Relaxed crystal structures

ZnGe7As2 (I-4m2), relaxed in r2SCAN:
{"group": "I-4m2", "cell": {"a": 4.008, "c": 28.331}, "sites": [["Zn", "2a", 0, 0, 0], ["As", "4f", 0, 0.5, 0.0485], ["Ge", "4e", 0, 0, 0.4001], ["Ge", "4f", 0, 0.5, 0.6498], ["Ge", "4e", 0, 0, 0.1998], ["Ge", "2c", 0, 0.5, 0.25]]}

ZnGe3Si4As2 (I-4m2), relaxed in r2SCAN:
{"group": "I-4m2", "cell": {"a": 3.915, "c": 27.921}, "sites": [["Zn", "2a", 0, 0, 0], ["As", "4f", 0, 0.5, 0.0511], ["Si", "4e", 0, 0, 0.3988], ["Ge", "4f", 0, 0.5, 0.6506], ["Si", "4e", 0, 0, 0.2003], ["Ge", "2c", 0, 0.5, 0.25]]}

ZnBe4Te5 (I-4m2), relaxed in r2SCAN:
{"group": "I-4m2", "cell": {"a": 4.059, "c": 28.867}, "sites": [["Zn", "2a", 0, 0, 0], ["Te", "4f", 0, 0.5, 0.0566], ["Be", "4e", 0, 0, 0.3954], ["Te", "4f", 0, 0.5, 0.6531], ["Be", "4e", 0, 0, 0.2016], ["Te", "2c", 0, 0.5, 0.25]]}

ZnBe4Te5 (R3m), relaxed in r2SCAN:
{"group": "R3m", "cell": {"a": 4.065, "c": 49.912}, "sites": [["Zn", "3a", 0, 0, 0], ["Te", "3a", 0, 0, 0.0526], ["Be", "3a", 0, 0, 0.4017], ["Te", "3a", 0, 0, 0.4509], ["Be", "3a", 0, 0, 0.8002], ["Te", "3a", 0, 0, 0.8492], ["Be", "3a", 0, 0, 0.1985], ["Te", "3a", 0, 0, 0.2476], ["Be", "3a", 0, 0, 0.5968], ["Te", "3a", 0, 0, 0.6457]]}

ZnBe4Te5 (R3m), relaxed in r2SCAN:
{"group": "R3m", "cell": {"a": 4.065, "c": 99.845}, "sites": [["Zn", "3a", 0, 0, 0], ["Te", "3a", 0, 0, 0.0262], ["Zn", "3a", 0, 0, 0.7033], ["Te", "3a", 0, 0, 0.7296], ["Be", "3a", 0, 0, 0.4042], ["Te", "3a", 0, 0, 0.4288], ["Be", "3a", 0, 0, 0.1034], ["Te", "3a", 0, 0, 0.1279], ["Be", "3a", 0, 0, 0.8026], ["Te", "3a", 0, 0, 0.8271], ["Be", "3a", 0, 0, 0.5018], ["Te", "3a", 0, 0, 0.5263], ["Be", "3a", 0, 0, 0.2009], ["Te", "3a", 0, 0, 0.2255], ["Be", "3a", 0, 0, 0.9001], ["Te", "3a", 0, 0, 0.9247], ["Be", "3a", 0, 0, 0.5993], ["Te", "3a", 0, 0, 0.6238], ["Be", "3a", 0, 0, 0.2984], ["Te", "3a", 0, 0, 0.3229]]}

ZnBe4Te5 (P3m1), relaxed in r2SCAN:
{"group": "P3m1", "cell": {"a": 4.061, "c": 16.666}, "sites": [["Zn", "1a", 0, 0, 0], ["Te", "1a", 0, 0, 0.1575], ["Be", "1b", "1/3", "2/3", 0.205], ["Te", "1b", "1/3", "2/3", 0.352], ["Be", "1c", "2/3", "1/3", 0.3999], ["Te", "1c", "2/3", "1/3", 0.5468], ["Be", "1a", 0, 0, 0.5947], ["Te", "1a", 0, 0, 0.7416], ["Be", "1b", "1/3", "2/3", 0.7895], ["Te", "1b", "1/3", "2/3", 0.9366]]}
